Relaxed structures from a DFT study of gaseous MoH2F2; name: difluorodihydridomolybdenum

They can include metastable forms and fragments. An ion may have rearranged or come apart. Learned potentials proposed many of the starting structures.

The neutral form of MoH2F2 (2 F, 2 H and 1 Mo atoms, triplet), relaxed in ωB97X-D3(BJ):
5
pbc="F F F"
Mo -0.112 0.011 0.011
H 0.924 -1.26 -0.333
H 1.188 1.062 0.122
F -0.872 -0.23 1.674
F -1.128 0.417 -1.474

The cation of MoH2F2 (2 F, 2 H and 1 Mo atoms, charge +1, doublet), relaxed in ωB97X-D3(BJ):
5
pbc="F F F"
Mo -0.483 -0.07 0.017
H 1.3 -0.249 -0.107
H 1.174 0.623 0.025
F -0.906 -0.394 1.702
F -1.084 0.091 -1.636

The anion of MoH2F2 (2 F, 2 H and 1 Mo atoms, charge -1, quartet), relaxed in ωB97X-D3(BJ):
5
pbc="F F F"
Mo -0.163 0.011 0.013
H 0.944 -1.318 0.003
H 1.101 1.176 -0.174
F -0.836 -0.539 1.805
F -1.047 0.669 -1.647
